Relaxed crystal structures

Ba(C6H4O2N)(NO3) (P-1), relaxed in r2SCAN+rVV10:
{"group": "P-1", "cell": {"a": 5.577, "b": 7.897, "c": 9.776, "alpha": 94.11, "beta": 106.26, "gamma": 97.04}, "sites": [["Ba", "2i", 0.1803, 0.2837, 0.4484], ["C", "2i", 0.0648, 0.2348, 0.9089], ["C", "2i", 0.1131, 0.1956, 0.0491], ["C", "2i", 0.1407, 0.6814, 0.1468], ["C", "2i", 0.1881, 0.616, 0.2911], ["C", "2i", 0.229, 0.6893, 0.9215], ["C", "2i", 0.2947, 0.6479, 0.0614], ["O", "2i", 0.0087, 0.6001, 0.3464], ["O", "2i", 0.2235, 0.0152, 0.6297], ["O", "2i", 0.3722, 0.7736, 0.6352], ["O", "2i", 0.3791, 0.9886, 0.3518], ["O", "2i", 0.3986, 0.5679, 0.3446], ["N", "2i", 0.0261, 0.7639, 0.8651], ["N", "2i", 0.4069, 0.9346, 0.6383], ["H", "2i", 0.1839, 0.2016, 0.8437], ["H", "2i", 0.2718, 0.1303, 0.0962], ["H", "2i", 0.3378, 0.6576, 0.8495], ["H", "2i", 0.4579, 0.5853, 0.1033]]}

C6H14N4 (C2/c), relaxed in r2SCAN+rVV10:
{"group": "C2/c", "cell": {"a": 10.666, "b": 10.225, "c": 8.696, "beta": 124.83}, "sites": [["C", "8f", 0.1052, 0.1167, 0.4773], ["C", "8f", 0.1585, 0.4621, 0.2281], ["C", "8f", 0.1787, 0.1966, 0.7812], ["H", "8f", -0.004, 0.1615, 0.4309], ["H", "8f", 0.0846, 0.0176, 0.421], ["H", "8f", 0.059, 0.3974, 0.1667], ["H", "8f", 0.0726, 0.2526, 0.7017], ["H", "8f", 0.1573, 0.1731, 0.4198], ["H", "8f", 0.1453, 0.4809, 0.6134], ["H", "8f", 0.1615, 0.4724, 0.829], ["N", "8f", 0.2013, 0.1121, 0.6796], ["N", "8f", 0.2243, 0.293, 0.039]]}

C6H14N4 (P21/c), relaxed in r2SCAN+rVV10:
{"group": "P2_1/c", "cell": {"a": 10.49, "b": 5.202, "c": 6.96, "beta": 70.98}, "sites": [["C", "4e", 0.0624, 0.0366, 0.0274], ["C", "4e", 0.1835, 0.8743, 0.9133], ["C", "4e", 0.3107, 0.9153, 0.9674], ["N", "4e", 0.3291, 0.1021, 0.0796], ["N", "4e", 0.4053, 0.7348, 0.8952], ["H", "4e", 0.0405, 1.0156, 0.1919], ["H", "4e", 0.0846, 0.241, 0.9928], ["H", "4e", 0.1573, 0.6699, 0.9353], ["H", "4e", 0.2095, 0.9057, 0.7494], ["H", "4e", 0.2483, 0.2215, 0.1202], ["H", "4e", 0.499, 0.7633, 0.9082], ["H", "4e", 0.3919, 0.5978, 0.7995]]}

AlSiCN (Pmm2), relaxed in r2SCAN+rVV10:
{"group": "Pmm2", "cell": {"a": 3.08, "b": 3.082, "c": 4.372}, "sites": [["Al", "1a", 0, 0, 0], ["N", "1b", 0, 0.5, 0.2665], ["Si", "1d", 0.5, 0.5, 0.507], ["C", "1c", 0.5, 0, 0.7309]]}
